Relaxed point defects in CdSiN2 (Pna21)

Each is one defect in a periodic cell, named by the atoms that it adds and removes. Nearby atoms may have rearranged, and its site needn't be the most stable one. Unless it was free, the lattice is the bulk crystal's, which may come from another functional.

One interstitial Cd atom (Cd17N32Si16, charge +1, atomic moments summing to 0.7 μB), loosely relaxed in r2SCAN:
65
Lattice="-5.3797 -6.7141 5.2497 5.3797 -6.7141 5.2497 -5.3797 6.7141 5.2497" pbc="T T T"
N 0.718 -2.251 2.264
N -2.008 -1.213 2.284
Si -0.306 -0.896 2.678
N -2.947 -2.957 4.316
Cd -3.182 -0.64 4.352
N -0.112 -0.633 4.387
N -3.538 1.4 4.763
N -3.335 -5.648 4.934
N 2.05 -5.548 4.862
N -0.666 -4.503 4.877
Si 0.36 -5.88 5.235
Si 3.142 -4.219 5.208
Cd 0.776 -2.733 5.196
Si -2.344 2.551 5.23
Si -5.001 -5.939 5.339
Si -2.362 -4.282 5.287
Cd -5.04 -2.607 5.307
Si -5.14 0.95 5.266
Cd -4.915 4.12 5.267
Cd -1.483 -1.694 5.764
N 0.216 -6.18 6.948
N 2.992 -3.781 6.894
N -2.447 2.823 6.938
N -5.191 -6.208 7.042
N -2.487 -3.857 6.988
N -5.181 0.569 6.954
N 0.678 -8.932 7.493
N -1.993 -7.839 7.464
N -4.71 -2.197 7.489
N 0.703 -2.228 7.509
N -7.373 -1.093 7.467
Cd 2.319 -5.709 7.578
Si 2.34 -9.335 7.838
Si -2.961 -9.235 7.839
N -1.996 -1.161 7.77
Cd -3.071 0.826 7.791
Si -0.331 -7.546 7.859
Cd -3.092 -5.897 7.897
Cd -5.744 -4.203 7.92
Cd -0.399 -4.205 7.892
Si -5.701 -0.808 7.871
Cd -5.796 2.526 7.877
Si -3.076 -2.533 7.98
Si -0.279 -0.851 8.028
N -2.665 -9.548 9.523
N -0.168 -7.208 9.58
N -8.172 -2.763 9.575
N -5.533 -0.523 9.573
N -3.013 -2.855 9.668
N -0.129 -0.602 9.712
N -0.598 -11.303 10.105
N -3.399 -5.612 10.13
N -6.077 -4.584 10.115
N -0.783 -4.456 10.1
Cd -2.256 -7.525 10.488
Si -2.439 -4.222 10.523
Cd -5.069 -2.542 10.505
Cd -2.276 -0.871 10.487
Cd -7.604 -0.836 10.491
Si -5.062 -5.936 10.551
N -2.514 -3.974 12.228
N -5.196 -6.227 12.274
Si -2.97 -9.185 13.127
Cd -5.764 -4.214 13.115
Cd -3.107 -5.908 13.165

One interstitial Si atom (Cd16N32Si17, charge +4), loosely relaxed in r2SCAN:
65
Lattice="-5.3797 -6.7141 5.2497 5.3797 -6.7141 5.2497 -5.3797 6.7141 5.2497" pbc="T T T"
N -2.062 -1.152 2.187
N 0.627 -2.227 2.379
Si -0.417 -0.822 2.651
N -2.928 -2.811 4.295
N -0.297 -0.493 4.336
N -3.402 -5.622 4.789
N 2.037 -5.609 4.836
N -3.412 1.153 4.792
Si 0.416 -5.986 5.121
N -0.695 -4.539 5.051
Si -2.508 -4.215 5.091
Cd 0.435 -2.43 5.115
Si -5.093 -5.872 5.203
Si 3.029 -4.212 5.238
Cd -5.035 -2.547 5.214
Cd -2.341 -0.832 5.222
Si -2.395 2.514 5.236
Si -5.031 0.745 5.282
Cd -4.809 4.608 5.515
Si -0.853 -4.666 6.778
N -5.22 -6.223 6.913
N 0.033 -6.137 6.921
N -2.426 -4.007 6.923
N 2.868 -3.928 6.949
N -2.55 2.82 6.94
N -5.099 0.472 6.988
N 0.647 -8.886 7.421
N -4.661 -2.304 7.445
N 0.74 -2.138 7.356
N -7.33 -1.152 7.438
N -2.002 -1.226 7.426
N -2.06 -7.871 7.456
Cd -5.772 2.509 7.617
Si 2.307 -9.227 7.834
Cd 2.315 -5.913 7.832
Cd -5.801 -4.232 7.84
Si -5.655 -0.913 7.835
Si -0.366 -0.816 7.823
Cd -3.019 0.803 7.828
Si -3.036 -9.263 7.905
Si -0.399 -7.604 7.898
Cd -3.244 -6.006 7.926
Si -3.003 -2.556 7.883
Cd 0.249 -3.726 8.705
N -8.375 -2.836 9.536
N -5.561 -0.607 9.549
N -0.244 -0.527 9.53
N -2.883 -9.552 9.599
N -0.214 -7.283 9.578
N -2.849 -2.882 9.561
N -0.688 -11.214 10.066
N -3.422 -5.593 10.106
N -6.106 -4.479 10.077
N -0.709 -4.599 10.271
Cd -2.285 -0.901 10.449
Cd -7.607 -0.844 10.445
Cd -2.302 -7.54 10.461
Si -5.111 -5.854 10.489
Si -2.407 -4.242 10.513
Cd -4.959 -2.595 10.457
N -5.229 -6.159 12.194
N -2.545 -3.918 12.221
Si -2.937 -9.208 13.046
Cd -3.122 -5.936 13.035
Cd -5.811 -4.167 13.075

One interstitial Si atom (Cd16N32Si17, charge +3, atomic moments summing to 0.7 μB), loosely relaxed in r2SCAN:
65
Lattice="-5.3797 -6.7141 5.2497 5.3797 -6.7141 5.2497 -5.3797 6.7141 5.2497" pbc="T T T"
N -2.074 -1.148 2.203
N 0.611 -2.231 2.376
Si -0.421 -0.825 2.66
N -2.932 -2.819 4.305
N -0.283 -0.494 4.345
N -3.415 -5.634 4.77
N 2.029 -5.615 4.834
N -3.403 1.159 4.785
N -0.708 -4.556 5.028
Si 0.399 -6.006 5.114
Si -2.511 -4.234 5.099
Si -5.1 -5.875 5.208
Si 3.015 -4.214 5.243
Cd -5.037 -2.531 5.205
Cd 0.425 -2.441 5.175
Cd -2.339 -0.829 5.218
Si -2.39 2.524 5.228
Si -5.03 0.771 5.287
Cd -4.827 4.58 5.501
Si -0.82 -4.657 6.798
N -5.223 -6.226 6.919
N 0.015 -6.204 6.864
N -2.457 -4.037 6.895
N -2.56 2.82 6.934
N 2.858 -3.915 6.951
N -5.062 0.461 6.99
N 0.636 -8.902 7.435
N -4.643 -2.317 7.429
N 0.806 -2.027 7.37
N -7.29 -1.15 7.416
N -1.978 -1.242 7.416
N -2.079 -7.88 7.464
Cd -5.787 2.489 7.642
Si 2.299 -9.233 7.848
Cd 2.264 -5.907 7.813
Cd -5.812 -4.229 7.831
Si -5.625 -0.922 7.824
Si -0.344 -0.797 7.824
Cd -2.998 0.793 7.829
Si -3.056 -9.268 7.905
Si -0.409 -7.605 7.88
Cd -3.238 -5.99 7.923
Si -2.982 -2.583 7.863
Cd 0.257 -3.726 8.689
N -8.349 -2.819 9.535
N -5.554 -0.63 9.532
N -0.266 -0.52 9.54
N -2.901 -9.561 9.598
N -0.218 -7.253 9.563
N -2.842 -2.894 9.553
N -0.696 -11.209 10.083
N -3.411 -5.591 10.114
N -6.101 -4.474 10.065
N -0.686 -4.557 10.346
Cd -7.607 -0.841 10.449
Cd -2.303 -7.548 10.451
Si -5.107 -5.845 10.496
Si -2.386 -4.238 10.529
Cd -4.948 -2.599 10.46
Cd -2.295 -0.91 10.453
N -5.255 -6.111 12.203
N -2.563 -3.917 12.233
Si -2.931 -9.179 13.045
Cd -3.122 -5.954 13.023
Cd -5.824 -4.153 13.091

N in place of one Cd atom (Cd15N33Si16, charge +1), loosely relaxed in r2SCAN:
64
Lattice="-5.3797 -6.7141 5.2497 5.3797 -6.7141 5.2497 -5.3797 6.7141 5.2497" pbc="T T T"
N 0.689 -2.202 2.214
N -1.992 -1.121 2.221
Si -0.317 -0.823 2.617
N -2.827 -2.823 4.322
N -0.173 -0.558 4.33
N -3.359 -5.575 4.833
N -0.678 -4.577 4.82
N 2.033 -5.588 4.882
N -3.408 1.152 4.854
Cd -4.95 -2.589 5.086
Si -5.063 -5.857 5.231
Si -2.352 -4.202 5.239
Si 3.069 -4.177 5.239
Cd 0.405 -2.501 5.232
Cd -2.279 -0.808 5.212
Si -5.066 0.859 5.248
Si -2.359 2.511 5.245
Cd -5.025 4.163 5.232
Si 0.45 -5.634 5.478
N -5.177 -6.156 6.949
N -2.461 -3.889 6.934
N 2.918 -3.891 6.952
N -5.169 0.54 6.983
N -2.519 2.812 6.961
N 0.205 -6.127 7.058
N -4.673 -2.252 7.411
N -2.008 -1.117 7.448
N -2.014 -7.844 7.491
N 0.68 -2.212 7.466
N -7.397 -1.142 7.513
Si -5.733 -0.956 7.464
N 0.703 -8.847 7.554
Cd -5.801 2.56 7.828
Si -3.021 -9.241 7.875
Si 2.365 -9.2 7.86
Si -0.341 -7.543 7.924
Cd 2.373 -5.872 7.903
Cd -3.111 -5.839 7.864
Si -2.981 -2.512 7.855
Si -0.33 -0.825 7.871
Cd -3.051 0.84 7.86
Cd -5.752 -4.17 7.971
Cd -0.443 -4.121 7.956
N -2.818 -2.795 9.526
N -2.899 -9.538 9.589
N -0.251 -7.247 9.645
N -8.283 -2.817 9.585
N -0.18 -0.539 9.585
N -5.366 -0.88 9.869
N -0.675 -11.221 10.024
N -3.398 -5.545 10.092
N -6.125 -4.578 10.102
N -0.715 -4.502 10.148
N -5.111 -1.902 10.314
Cd -2.379 -7.507 10.408
Si -5.077 -5.866 10.492
Si -2.419 -4.151 10.485
Cd -2.264 -0.893 10.493
Cd -7.94 -0.873 10.571
N -5.166 -6.183 12.208
N -2.502 -3.868 12.203
Cd -5.727 -4.088 12.876
Si -3.034 -9.263 13.125
Cd -3.114 -5.841 13.085

N in place of one Cd atom (Cd15N33Si16, charge +3), loosely relaxed in r2SCAN:
64
Lattice="-5.3797 -6.7141 5.2497 5.3797 -6.7141 5.2497 -5.3797 6.7141 5.2497" pbc="T T T"
N 0.673 -2.209 2.237
N -2.003 -1.101 2.253
Si -0.315 -0.812 2.597
N -2.8 -2.825 4.335
N -0.165 -0.528 4.315
N -3.361 -5.577 4.822
N -0.681 -4.609 4.803
N 2.028 -5.594 4.873
N -3.408 1.156 4.867
Cd -4.956 -2.573 5.061
Si -5.059 -5.865 5.217
Si -2.344 -4.23 5.245
Si 3.063 -4.18 5.244
Cd 0.386 -2.517 5.218
Cd -2.287 -0.799 5.211
Si -2.385 2.525 5.249
Cd -5 4.199 5.232
Si -5.065 0.875 5.264
Si 0.455 -5.637 5.479
N -5.17 -6.16 6.932
N -2.448 -3.894 6.936
N 2.915 -3.886 6.954
N -5.174 0.549 6.99
N -2.498 2.829 6.959
N 0.206 -6.137 7.051
N -4.667 -2.247 7.37
N 0.68 -2.207 7.448
N -1.999 -1.122 7.442
N -2.031 -7.834 7.488
N -7.395 -1.135 7.504
Si -5.732 -0.952 7.471
N 0.683 -8.867 7.674
Cd -3.115 -5.84 7.846
Si -2.986 -2.508 7.812
Cd -5.798 2.552 7.834
Si -3.023 -9.233 7.885
Si 2.384 -9.188 7.89
Si -0.379 -7.514 7.925
Cd 2.353 -5.846 7.91
Cd -5.75 -4.162 7.909
Si -0.322 -0.819 7.86
Cd -3.054 0.841 7.861
Cd -0.432 -4.118 7.953
N -2.836 -2.779 9.509
N -2.909 -9.538 9.595
N -0.283 -7.213 9.639
N -8.284 -2.809 9.585
N -0.201 -0.54 9.575
N -5.364 -1.042 9.889
N -0.675 -11.218 10.032
N -6.163 -4.638 10.033
N -3.398 -5.506 10.076
N -0.713 -4.479 10.165
Cd -2.406 -7.516 10.42
N -5.025 -2.02 10.37
Si -5.049 -5.86 10.497
Si -2.408 -4.138 10.491
Cd -7.864 -0.861 10.545
Cd -2.261 -0.866 10.497
N -5.155 -6.169 12.199
N -2.52 -3.832 12.195
Cd -5.755 -4.135 12.961
Si -3.034 -9.255 13.122
Cd -3.099 -5.838 13.087

N in place of one Cd atom (Cd15N33Si16, charge -1, atomic moments summing to 1.4 μB), loosely relaxed in r2SCAN:
64
Lattice="-5.3797 -6.7141 5.2497 5.3797 -6.7141 5.2497 -5.3797 6.7141 5.2497" pbc="T T T"
N 0.687 -2.22 2.177
N -1.99 -1.125 2.211
Si -0.303 -0.836 2.596
N -2.898 -2.817 4.322
N -0.133 -0.612 4.312
N 2.026 -5.548 4.85
N -0.67 -4.455 4.832
N -3.421 1.129 4.824
N -3.344 -5.599 4.851
Si -5.035 -5.884 5.235
Si 0.329 -5.852 5.211
Si -2.356 -4.204 5.229
Si 3.054 -4.187 5.232
Cd -4.984 -2.524 5.234
Cd 0.429 -2.545 5.234
Cd -2.259 -0.794 5.193
Si -5.077 0.844 5.234
Si -2.355 2.476 5.209
Cd -4.99 4.199 5.188
N 0.189 -6.127 6.947
N -2.505 -3.878 6.924
N 2.927 -3.88 6.937
N -5.202 0.537 6.932
N -2.509 2.805 6.933
N -5.191 -6.153 6.951
N -4.688 -2.184 7.434
N -2.007 -1.121 7.422
N 0.728 -8.819 7.478
N -2.008 -7.857 7.458
N 0.678 -2.226 7.473
N -7.393 -1.15 7.467
Si -3.021 -9.242 7.845
Cd -3.116 -5.859 7.813
Cd 2.314 -5.844 7.836
Cd -3.137 0.81 7.846
Cd -5.777 2.515 7.823
Si 2.457 -9.224 7.886
Si -0.388 -7.439 7.882
Cd -0.447 -4.154 7.877
Si -3.019 -2.501 7.861
Si -5.705 -0.831 7.886
Si -0.332 -0.843 7.859
Cd -5.73 -4.095 7.985
N -2.784 -2.812 9.513
N -5.568 -0.444 9.529
N -2.862 -9.534 9.557
N -0.228 -7.251 9.575
N -8.283 -2.855 9.563
N -0.227 -0.525 9.569
N -6.169 -4.696 10.026
N -0.648 -11.202 10.053
N -3.38 -5.562 10.063
N -0.704 -4.506 10.11
Cd -2.415 -0.88 10.442
Cd -2.319 -7.531 10.482
Si -5.06 -5.899 10.455
Si -2.403 -4.161 10.46
Cd -7.493 -0.953 10.451
N -4.999 -2.609 11.534
N -5.135 -6.214 12.18
N -2.517 -3.876 12.196
Si -3.017 -9.242 13.11
Cd -3.077 -5.889 13.117
Cd -5.86 -4.313 13.057

N in place of one Cd atom (Cd15N33Si16, charge -3), loosely relaxed in r2SCAN:
64
Lattice="-5.3797 -6.7141 5.2497 5.3797 -6.7141 5.2497 -5.3797 6.7141 5.2497" pbc="T T T"
N -2.002 -1.164 2.234
N 0.672 -2.234 2.251
Si -0.334 -0.848 2.63
N -2.756 -2.882 4.312
N -0.179 -0.595 4.35
N -0.62 -4.608 4.848
N -3.363 -5.621 4.864
N -3.414 1.093 4.874
N 2.19 -5.403 5.06
Cd -4.879 -2.537 5.102
Si -2.303 -4.272 5.231
Cd 0.417 -2.582 5.244
Cd -2.289 -0.837 5.23
Cd -5.07 4.199 5.249
Si -5.067 -5.872 5.256
Si 3.17 -4.092 5.323
Si -5.079 0.789 5.281
Si -2.405 2.473 5.28
Si 0.553 -5.812 5.372
N -2.447 -3.933 6.916
N -5.206 -6.165 6.983
N 3.02 -3.842 7.045
N -5.259 0.448 6.965
N -2.566 2.76 7.008
N 0.225 -6.137 7.053
N -4.648 -2.256 7.289
N -7.503 -1.179 7.339
N -2.013 -1.155 7.438
N -2.01 -7.878 7.503
N 0.634 -2.254 7.496
N 0.709 -8.918 7.586
Cd -3.113 -5.881 7.83
Si -3.011 -2.55 7.829
Si -5.802 -1.007 7.759
Cd -5.79 2.453 7.849
Si -3.024 -9.258 7.9
Si 2.363 -9.256 7.868
Si -0.307 -7.57 7.878
Cd 2.374 -5.849 7.856
Si -0.362 -0.852 7.896
Cd -0.441 -4.199 7.953
Cd -5.692 -4.05 8.104
Cd -3.2 0.73 8.057
N -5.892 -1.148 9.42
N -2.768 -2.929 9.459
N -2.852 -9.502 9.614
N -0.24 -7.26 9.595
N -8.394 -2.893 9.607
N -0.258 -0.528 9.603
N -4.635 -0.494 9.716
N -0.591 -11.163 10.066
N -3.419 -5.583 10.081
N -6.156 -4.624 10.163
N -0.695 -4.55 10.167
Cd -2.325 -7.505 10.419
Si -5.088 -5.903 10.514
Si -2.402 -4.212 10.473
Cd -2.562 -1.002 10.514
Cd -7.654 -0.924 10.541
N -5.162 -6.217 12.231
N -2.503 -3.919 12.196
Cd -5.763 -4.134 12.915
Cd -3.079 -5.923 13.127
Si -3.057 -9.247 13.151

N in place of one Cd atom (Cd15N33Si16, charge +2, atomic moments summing to 0.7 μB), loosely relaxed in r2SCAN:
64
Lattice="-5.3797 -6.7141 5.2497 5.3797 -6.7141 5.2497 -5.3797 6.7141 5.2497" pbc="T T T"
N 0.684 -2.208 2.228
N -1.992 -1.114 2.23
Si -0.315 -0.816 2.589
N -2.829 -2.829 4.319
N -0.177 -0.53 4.314
N -3.358 -5.576 4.831
N -0.677 -4.585 4.818
N 2.034 -5.586 4.878
N -3.4 1.14 4.853
Cd -4.941 -2.578 5.096
Si -5.059 -5.86 5.221
Si -2.349 -4.208 5.245
Si 3.064 -4.18 5.246
Cd 0.397 -2.524 5.229
Cd -2.29 -0.831 5.225
Si -5.069 0.857 5.24
Cd -5.038 4.178 5.232
Si -2.423 2.515 5.261
Si 0.442 -5.671 5.459
N -5.167 -6.149 6.939
N -2.461 -3.882 6.94
N 2.916 -3.884 6.958
N -5.164 0.545 6.974
N -2.491 2.827 6.964
N 0.207 -6.123 7.057
N -4.676 -2.248 7.419
N -2.008 -1.117 7.449
N 0.696 -8.856 7.529
N -2.017 -7.839 7.495
N 0.682 -2.203 7.458
N -7.397 -1.133 7.516
Si -5.731 -0.949 7.46
Cd -5.801 2.554 7.831
Si -3.022 -9.227 7.885
Si 2.366 -9.198 7.858
Si -0.343 -7.538 7.911
Cd 2.359 -5.871 7.887
Cd -3.099 -5.834 7.859
Cd -5.742 -4.159 7.902
Cd -0.435 -4.12 7.945
Si -2.984 -2.509 7.862
Si -0.332 -0.822 7.868
Cd -3.054 0.839 7.866
N -2.835 -2.788 9.538
N -2.903 -9.538 9.595
N -0.249 -7.251 9.634
N -8.277 -2.816 9.589
N -0.181 -0.538 9.578
N -5.341 -0.854 9.931
N -0.67 -11.21 10.033
N -6.18 -4.691 10.023
N -3.385 -5.526 10.091
N -0.701 -4.494 10.14
N -5.153 -1.918 10.331
Cd -2.369 -7.515 10.411
Si -5.019 -5.905 10.516
Si -2.398 -4.136 10.492
Cd -2.268 -0.884 10.49
Cd -7.936 -0.868 10.574
N -5.164 -6.166 12.214
N -2.497 -3.863 12.206
Cd -5.725 -4.104 12.964
Si -3.036 -9.252 13.126
Cd -3.097 -5.835 13.091

N in place of one Cd atom (Cd15N33Si16, charge -2, atomic moments summing to 0.7 μB), loosely relaxed in r2SCAN:
64
Lattice="-5.3797 -6.7141 5.2497 5.3797 -6.7141 5.2497 -5.3797 6.7141 5.2497" pbc="T T T"
N 0.676 -2.241 2.248
N -1.998 -1.163 2.225
Si -0.329 -0.855 2.627
N -2.751 -2.876 4.322
N -0.175 -0.588 4.344
N -3.35 -5.614 4.859
N -0.611 -4.609 4.87
N -3.413 1.097 4.886
N 2.178 -5.455 5.016
Cd -4.879 -2.552 5.1
Si -5.051 -5.875 5.249
Si -2.298 -4.263 5.248
Cd 0.413 -2.567 5.242
Cd -2.28 -0.839 5.235
Si 3.159 -4.117 5.306
Si -5.08 0.791 5.283
Si -2.391 2.477 5.272
Cd -5.052 4.182 5.251
Si 0.545 -5.79 5.431
N -2.447 -3.928 6.938
N -5.189 -6.18 6.971
N 2.987 -3.873 7.024
N -5.241 0.441 6.977
N -2.55 2.766 6.998
N 0.237 -6.141 7.085
N -4.667 -2.288 7.322
N -7.5 -1.192 7.336
N -2.005 -7.882 7.507
N 0.632 -2.255 7.491
N -2.024 -1.152 7.452
N 0.712 -8.918 7.586
Si -5.804 -1.032 7.695
Cd -3.103 -5.883 7.844
Si -3.022 -9.264 7.9
Si 2.366 -9.251 7.872
Si -0.305 -7.58 7.898
Cd 2.38 -5.87 7.897
Si -3.016 -2.55 7.853
Si -0.36 -0.852 7.888
Cd -5.794 2.458 7.86
Cd -0.44 -4.191 7.966
Cd -5.708 -4.133 8.042
Cd -3.174 0.761 7.997
N -5.935 -1.028 9.401
N -2.788 -2.88 9.503
N -2.863 -9.524 9.611
N -0.245 -7.269 9.615
N -8.368 -2.884 9.596
N -0.233 -0.535 9.597
N -4.73 -0.495 9.723
N -0.597 -11.18 10.066
N -3.415 -5.566 10.084
N -6.146 -4.608 10.141
N -0.701 -4.546 10.174
Cd -2.346 -7.509 10.405
Si -5.085 -5.893 10.506
Si -2.406 -4.194 10.488
Cd -2.444 -0.943 10.483
Cd -7.727 -0.919 10.563
N -5.169 -6.215 12.222
N -2.498 -3.919 12.213
Cd -5.75 -4.129 12.912
Si -3.063 -9.263 13.137
Cd -3.09 -5.919 13.115

N in place of one Si atom (Cd16N33Si15, charge +3), loosely relaxed in r2SCAN:
64
Lattice="-5.3797 -6.7141 5.2497 5.3797 -6.7141 5.2497 -5.3797 6.7141 5.2497" pbc="T T T"
N -1.975 -1.165 2.227
N 0.717 -2.262 2.26
Si -0.306 -0.91 2.571
N -0.135 -0.51 4.263
N -2.932 -2.864 4.368
N -3.577 -5.681 4.871
N 1.94 -5.6 4.855
N -0.77 -4.553 4.874
N -3.347 1.104 4.873
Si -2.337 2.484 5.221
N -4.685 -6.315 5.346
Si 0.271 -5.917 5.284
Si -2.422 -4.189 5.336
Cd 0.242 -2.502 5.273
Cd -4.967 -2.433 5.276
Cd -2.267 -0.829 5.275
Si -5.037 0.826 5.266
Cd -4.954 4.08 5.278
Si 2.789 -4.241 5.375
N -5.01 -6.262 6.689
N -2.461 2.809 6.914
N 0.184 -6.171 6.988
N 2.829 -3.958 7.041
N -2.506 -3.887 7.017
N -5.171 0.523 6.978
N 0.705 -8.904 7.47
N -2.004 -7.85 7.458
N -4.662 -2.205 7.502
N 0.683 -2.181 7.515
N -7.377 -1.18 7.481
N -1.946 -1.103 7.61
Si -2.97 -9.25 7.796
Cd -5.75 -4.173 7.779
Cd -3.092 0.867 7.847
Si 2.355 -9.249 7.886
Si -0.32 -7.552 7.891
Cd 2.251 -5.963 7.92
Cd -3.013 -5.887 7.915
Cd -0.392 -4.198 7.894
Si -2.992 -2.496 7.942
Si -5.701 -0.846 7.884
Si -0.262 -0.771 7.877
Cd -5.795 2.474 7.885
N -2.69 -9.548 9.54
N -0.222 -7.223 9.589
N -8.3 -2.846 9.597
N -2.838 -2.793 9.644
N -5.59 -0.559 9.597
N -1.276 -10.365 9.74
N -0.056 -0.388 9.771
N -6.041 -4.506 10.021
N -3.341 -5.545 10.099
N -0.659 -4.505 10.124
Cd -2.283 -7.508 10.501
Si -5.013 -5.847 10.461
Si -2.327 -4.186 10.533
Cd -4.927 -2.553 10.485
Cd -7.539 -0.989 10.503
Cd -2.269 -0.81 10.506
N -5.148 -6.143 12.194
N -2.481 -3.917 12.25
Cd -5.732 -4.18 13.044
Cd -3.049 -5.91 13.086
Si -3.022 -9.236 13.154

N in place of one Si atom (Cd16N33Si15, charge -1), loosely relaxed in r2SCAN:
64
Lattice="-5.3797 -6.7141 5.2497 5.3797 -6.7141 5.2497 -5.3797 6.7141 5.2497" pbc="T T T"
N 0.645 -2.266 2.198
N -2.072 -1.165 2.208
Si -0.396 -0.936 2.557
N -0.219 -0.47 4.232
N -2.826 -2.826 4.324
N -2.983 -5.655 4.821
N 2.036 -5.542 4.873
N -0.526 -4.382 4.907
N -3.346 1.143 4.869
Si -2.247 -4.212 5.229
Cd -4.915 -2.546 5.235
Cd -2.282 -0.834 5.248
Cd -4.974 4.107 5.24
N -5.195 -6.225 5.328
Si 0.363 -5.843 5.259
Si 2.959 -4.09 5.253
Cd 0.365 -2.392 5.313
Si -5.03 0.827 5.251
Si -2.333 2.523 5.258
N -5.269 -6.362 6.702
N -2.446 -3.85 6.95
N 0.189 -6.193 6.964
N 2.796 -3.878 6.995
N -5.165 0.533 6.962
N -2.478 2.838 6.967
N 0.663 -8.945 7.464
N -2.031 -7.862 7.525
N -4.672 -2.211 7.491
N -7.362 -1.155 7.475
Cd -5.783 -4.239 7.626
N 0.672 -2.143 7.6
N -1.994 -1.096 7.555
Cd -3.149 -5.866 7.693
Cd -0.39 -4.188 7.849
Si 2.331 -9.266 7.866
Si -3.058 -9.231 7.891
Si -0.34 -7.569 7.884
Cd 2.271 -5.88 7.867
Si -3.003 -2.51 7.89
Si -5.689 -0.841 7.883
Si -0.321 -0.758 7.937
Cd -3.101 0.882 7.887
Cd -5.814 2.486 7.902
N -3.059 -9.462 9.609
N -0.165 -7.251 9.586
N -8.262 -2.817 9.618
N -2.874 -2.838 9.589
N -5.492 -0.517 9.58
N -0.242 -0.562 9.795
N -3.365 -5.578 10.032
N -6.053 -4.488 10.026
N -0.81 -10.935 10.094
N -0.676 -4.533 10.09
Si -5.04 -5.848 10.447
Cd -2.256 -7.538 10.47
Si -2.355 -4.219 10.483
Cd -4.987 -2.551 10.465
Cd -7.603 -0.874 10.508
Cd -2.415 -0.832 10.496
N -5.179 -6.158 12.187
N -2.497 -3.91 12.189
Si -3.015 -9.202 13.167
Cd -3.107 -5.875 13.188
Cd -5.783 -4.223 13.233

N in place of one Si atom (Cd16N33Si15, charge -3), loosely relaxed in r2SCAN:
64
Lattice="-5.3797 -6.7141 5.2497 5.3797 -6.7141 5.2497 -5.3797 6.7141 5.2497" pbc="T T T"
N -2.079 -1.176 2.225
N 0.622 -2.379 2.326
Si -0.382 -0.996 2.586
N -0.209 -0.456 4.226
N -2.826 -2.758 4.327
N -3.051 -5.499 4.799
N 2.016 -5.48 4.871
N -0.524 -4.353 4.932
N -3.358 1.186 4.872
Si -2.241 -4.133 5.24
Cd -4.914 -2.485 5.227
Cd -2.264 -0.786 5.236
Si -5.035 0.85 5.247
Si 0.359 -5.813 5.265
Si 3.001 -4.069 5.276
Cd 0.407 -2.379 5.31
Si -2.303 2.545 5.28
Cd -4.929 4.031 5.302
N -5.284 -6.625 6.599
N 0.199 -6.185 6.967
N 2.804 -3.874 7.013
N -2.397 -3.785 6.955
N -5.178 0.547 6.953
N -2.463 2.841 6.998
Cd -5.677 -4.385 7.351
N 0.632 -8.947 7.471
N -2.057 -7.844 7.518
N -4.664 -2.163 7.492
N -7.364 -1.14 7.485
N -2.007 -1.079 7.478
N 0.693 -2.15 7.587
Cd -3.282 -5.815 7.652
Cd -0.386 -4.176 7.85
Si -3.052 -9.232 7.924
Si 2.304 -9.247 7.869
Si -0.366 -7.559 7.869
Cd 2.311 -5.868 7.872
Si -3.005 -2.47 7.885
Si -5.692 -0.827 7.889
Si -0.338 -0.773 7.908
Cd -3.09 0.875 7.903
Cd -5.869 2.436 7.935
N -2.99 -9.428 9.64
N -0.175 -7.213 9.569
N -8.232 -2.799 9.636
N -2.878 -2.792 9.593
N -5.526 -0.475 9.584
N -0.462 -0.342 9.571
N -3.347 -5.55 10.055
N -6.05 -4.475 10.078
N -0.688 -4.509 10.096
N -0.747 -10.942 10.197
Si -5.031 -5.823 10.428
Cd -5.02 -2.528 10.434
Cd -2.262 -7.488 10.482
Si -2.371 -4.18 10.485
Cd -7.743 -0.757 10.512
Cd -2.367 -0.752 10.513
N -10.3 -0.472 10.648
N -5.164 -6.191 12.136
N -2.518 -3.885 12.192
Si -2.996 -9.205 13.185
Cd -3.163 -5.867 13.203
Cd -5.768 -4.313 13.32

N in place of one Si atom (Cd16N33Si15, charge +2, atomic moments summing to 0.7 μB), loosely relaxed in r2SCAN:
64
Lattice="-5.3797 -6.7141 5.2497 5.3797 -6.7141 5.2497 -5.3797 6.7141 5.2497" pbc="T T T"
N -1.969 -1.169 2.231
N 0.72 -2.266 2.268
Si -0.289 -0.89 2.559
N -0.13 -0.513 4.269
N -2.928 -2.861 4.368
N -3.47 -5.739 4.918
N 1.937 -5.601 4.854
N -0.768 -4.553 4.868
N -3.342 1.102 4.871
Si -2.331 2.484 5.221
N -4.768 -6.189 5.331
Si 0.266 -5.922 5.277
Si -2.443 -4.223 5.319
Cd 0.224 -2.505 5.284
Cd -4.963 -2.439 5.278
Cd -2.259 -0.837 5.271
Si -5.032 0.83 5.266
Cd -4.949 4.131 5.256
Si 2.784 -4.241 5.374
N -5.053 -6.227 6.731
N -2.459 2.797 6.918
N 0.182 -6.173 6.985
N 2.813 -3.956 7.037
N -2.504 -3.889 7.008
N -5.17 0.517 6.978
N 0.711 -8.905 7.469
N -1.992 -7.871 7.465
N -4.67 -2.217 7.505
N 0.68 -2.176 7.517
N -7.379 -1.181 7.474
N -1.948 -1.111 7.594
Si -2.969 -9.256 7.795
Cd -5.747 -4.217 7.756
Cd -3.088 0.855 7.85
Si 2.363 -9.249 7.887
Si -0.321 -7.558 7.889
Cd 2.256 -5.968 7.913
Cd -3.033 -5.902 7.885
Cd -0.399 -4.197 7.893
Si -2.994 -2.502 7.934
Si -5.705 -0.855 7.886
Si -0.264 -0.758 7.916
Cd -5.786 2.482 7.878
N -2.693 -9.55 9.542
N -0.216 -7.222 9.589
N -8.279 -2.851 9.595
N -2.837 -2.793 9.64
N -5.591 -0.568 9.597
N -1.277 -10.367 9.743
N -0.057 -0.414 9.757
N -6.035 -4.511 10.026
N -3.335 -5.545 10.092
N -0.648 -4.496 10.131
Cd -2.284 -7.506 10.499
Si -5.007 -5.85 10.467
Si -2.322 -4.185 10.53
Cd -4.939 -2.549 10.477
Cd -7.598 -0.939 10.494
Cd -2.237 -0.803 10.502
N -5.143 -6.144 12.2
N -2.48 -3.919 12.248
Cd -5.728 -4.182 13.046
Cd -3.057 -5.904 13.126
Si -3.025 -9.236 13.157
